Relaxed crystal structures

FeVO4·H2O (P-1), relaxed in PBE:
{"group": "P-1", "cell": {"a": 5.563, "b": 5.69, "c": 6.762, "alpha": 100.22, "beta": 94.88, "gamma": 107.85}, "sites": [["Fe", "2i", 0.1347, 0.2227, 0.2041], ["V", "2i", 0.2403, 0.3771, 0.7447], ["O", "2i", 0.1349, 0.2631, 0.4946], ["O", "2i", 0.1173, 0.1357, 0.8777], ["O", "2i", 0.1378, 0.6303, 0.8251], ["O", "2i", 0.4087, 0.0321, 0.2329], ["O", "2i", 0.4285, 0.5226, 0.2147], ["H", "2i", 0.3718, 0.8483, 0.1996], ["H", "2i", 0.42, 0.8869, 0.8002]]}

FeV2O4 (Fd-3m), relaxed in PBE:
{"group": "Fd-3m", "origin": 2, "cell": {"a": 8.41}, "sites": [["Fe", "8a", 0.125, 0.125, 0.125], ["V", "16d", 0.5, 0.5, 0.5], ["O", "32e", 0.2588, 0.2588, 0.2588]]}

VFe5Si2 (P4/mmm), relaxed in PBE:
{"group": "P4/mmm", "cell": {"a": 3.951, "c": 5.626}, "sites": [["Fe", "1a", 0, 0, 0], ["Fe", "4i", 0, 0.5, 0.2509], ["V", "1d", 0.5, 0.5, 0.5], ["Si", "1c", 0.5, 0.5, 0], ["Si", "1b", 0, 0, 0.5]]}

V2Fe7Al3 (I4/mmm), relaxed in PBE:
{"group": "I4/mmm", "cell": {"a": 4.024, "c": 17.077}, "sites": [["Fe", "2a", 0, 0, 0], ["Fe", "8g", 0, 0.5, 0.0833], ["Fe", "4d", 0, 0.5, 0.25], ["V", "4e", 0, 0, 0.3337], ["Al", "2b", 0, 0, 0.5], ["Al", "4e", 0, 0, 0.1662]]}

VFePt2 (P4/mmm), relaxed in PBE:
{"group": "P4/mmm", "cell": {"a": 2.726, "c": 7.615}, "sites": [["Fe", "1a", 0, 0, 0], ["V", "1b", 0, 0, 0.5], ["Pt", "2h", 0.5, 0.5, 0.2524]]}

VFe5AlSi (P4/nmm), relaxed in PBE:
{"group": "P4/nmm", "origin": 2, "cell": {"a": 4.005, "c": 11.213}, "sites": [["Fe", "2c", 0.25, 0.25, 0.1212], ["Fe", "2a", 0.75, 0.25, 0], ["Fe", "4f", 0.75, 0.25, 0.2454], ["Fe", "2b", 0.75, 0.25, 0.5], ["V", "2c", 0.25, 0.25, 0.6277], ["Al", "2c", 0.25, 0.25, 0.3722], ["Si", "2c", 0.25, 0.25, 0.8772]]}

V3Fe9Al2Si2 (P4mm), relaxed in PBE:
{"group": "P4mm", "cell": {"a": 4, "c": 11.282}, "sites": [["Fe", "1a", 0, 0, 0], ["Fe", "2c", 0.5, 0, 0.1251], ["Fe", "2c", 0.5, 0, 0.3697], ["Fe", "2c", 0.5, 0, 0.6236], ["Fe", "2c", 0.5, 0, 0.8789], ["V", "1b", 0.5, 0.5, 0.245], ["V", "1a", 0, 0, 0.4997], ["V", "1b", 0.5, 0.5, 0.7532], ["Si", "1b", 0.5, 0.5, -0.0002], ["Si", "1a", 0, 0, 0.2462], ["Al", "1b", 0.5, 0.5, 0.498], ["Al", "1a", 0, 0, 0.7524]]}

FeVO4 (P2/c), relaxed in PBE:
{"group": "P2/c", "cell": {"a": 5.233, "b": 5.244, "c": 5.551, "beta": 117.55}, "sites": [["Fe", "2f", 0.5, 0.6299, 0.25], ["V", "2e", 0, 0.1344, 0.25], ["O", "4g", 0.1918, 0.1184, 0.6513], ["O", "4g", 0.2877, 0.365, 0.3398]]}

FeVO4 (P2/c), relaxed in PBE:
{"group": "P2/c", "cell": {"a": 4.508, "b": 5.584, "c": 4.823, "beta": 90.38}, "sites": [["Fe", "2f", 0.5, 0.6853, 0.25], ["V", "2e", 0, 0.1835, 0.25], ["O", "4g", 0.2216, 0.114, 0.9338], ["O", "4g", 0.2587, 0.3747, 0.4059]]}
